Relaxed structures: Zr3Pt2Ni

In Zr3Pt2Ni, every Zr atom was replaced by Ti or Ta. Each began in the structure of Zr3Pt2Ni, and the atoms and the lattice relaxed within its symmetry.

Zr3Pt2Ni (P21/m), relaxed in PBEsol:
{"group": "P2_1/m", "cell": {"a": 5.347, "b": 4.239, "c": 9.54, "beta": 96.72}, "sites": [["Ni", "2e", 0.2715, 0.25, 0.1329], ["Pt", "2e", 0.1536, 0.25, 0.4665], ["Pt", "2e", 0.4137, 0.25, 0.8102], ["Zr", "2e", 0.1024, 0.75, 0.2792], ["Zr", "2e", 0.2298, 0.75, 0.9539], ["Zr", "2e", 0.3836, 0.75, 0.6233]]}

Ti3Pt2Ni (P21/m), relaxed in r2SCAN (doubtful: it relaxed to a cell whose proportions differ from the given one's by over 8%):
{"group": "P2_1/m", "cell": {"a": 5.195, "b": 4.225, "c": 8.419, "beta": 98.4}, "sites": [["Ni", "2e", 0.2682, 0.25, 0.1252], ["Pt", "2e", 0.1563, 0.25, 0.4614], ["Pt", "2e", 0.4104, 0.25, 0.8084], ["Ti", "2e", 0.105, 0.75, 0.2714], ["Ti", "2e", 0.2193, 0.75, 0.9438], ["Ti", "2e", 0.3845, 0.75, 0.6179]]}

Ti3Pt2Ni (P21/m), relaxed in HSE06 (doubtful: it relaxed to a cell whose proportions differ from the given one's by over 8%):
{"group": "P2_1/m", "cell": {"a": 5.153, "b": 4.226, "c": 8.419, "beta": 97.67}, "sites": [["Ni", "2e", 0.2712, 0.25, 0.1295], ["Pt", "2e", 0.1593, 0.25, 0.4637], ["Pt", "2e", 0.4022, 0.25, 0.8092], ["Ti", "2e", 0.1172, 0.75, 0.2754], ["Ti", "2e", 0.2214, 0.75, 0.9466], ["Ti", "2e", 0.3776, 0.75, 0.6184]]}

Ta3Pt2Ni (P21/m), unstable to distortion according to a learned potential, relaxed in r2SCAN:
{"group": "P2_1/m", "cell": {"a": 5.216, "b": 4.15, "c": 9.022, "beta": 94.81}, "sites": [["Ni", "2e", 0.2895, 0.25, 0.1245], ["Pt", "2e", 0.154, 0.25, 0.4596], ["Pt", "2e", 0.4165, 0.25, 0.8235], ["Ta", "2e", 0.0967, 0.75, 0.271], ["Ta", "2e", 0.1871, 0.75, 0.9488], ["Ta", "2e", 0.3887, 0.75, 0.629]]}

Ta3Pt2Ni (P21/m), unstable to distortion according to a learned potential, relaxed in HSE06:
{"group": "P2_1/m", "cell": {"a": 5.184, "b": 4.136, "c": 9.114, "beta": 95.92}, "sites": [["Ni", "2e", 0.2802, 0.25, 0.1201], ["Pt", "2e", 0.1517, 0.25, 0.46], ["Pt", "2e", 0.4153, 0.25, 0.8199], ["Ta", "2e", 0.0934, 0.75, 0.2728], ["Ta", "2e", 0.1981, 0.75, 0.9505], ["Ta", "2e", 0.3936, 0.75, 0.6263]]}

Ta3Pt2Ni (P21/m), held on the lattice of Zr3Pt2Ni, relaxed in PBEsol:
{"group": "P2_1/m", "cell": {"a": 5.347, "b": 4.239, "c": 9.539, "beta": 96.72}, "sites": [["Ni", "2e", 0.2818, 0.25, 0.1204], ["Pt", "2e", 0.1536, 0.25, 0.4615], ["Pt", "2e", 0.4173, 0.25, 0.8195], ["Ta", "2e", 0.0911, 0.75, 0.2738], ["Ta", "2e", 0.2006, 0.75, 0.9537], ["Ta", "2e", 0.3995, 0.75, 0.6294]]}

Ta3Pt2Ni (P21/m), held on the lattice of Zr3Pt2Ni, relaxed in r2SCAN:
{"group": "P2_1/m", "cell": {"a": 5.399, "b": 4.251, "c": 9.649, "beta": 96.54}, "sites": [["Ni", "2e", 0.2731, 0.25, 0.1172], ["Pt", "2e", 0.1533, 0.25, 0.4543], ["Pt", "2e", 0.4192, 0.25, 0.8174], ["Ta", "2e", 0.0853, 0.75, 0.2759], ["Ta", "2e", 0.204, 0.75, 0.9571], ["Ta", "2e", 0.4009, 0.75, 0.6315]]}

Ta3Pt2Ni (P21/m), held on the lattice of Zr3Pt2Ni, relaxed in HSE06:
{"group": "P2_1/m", "cell": {"a": 5.405, "b": 4.28, "c": 9.506, "beta": 96.97}, "sites": [["Ni", "2e", 0.2714, 0.25, 0.117], ["Pt", "2e", 0.1512, 0.25, 0.4561], ["Pt", "2e", 0.4196, 0.25, 0.8158], ["Ta", "2e", 0.0838, 0.75, 0.2756], ["Ta", "2e", 0.2064, 0.75, 0.9571], ["Ta", "2e", 0.402, 0.75, 0.6287]]}
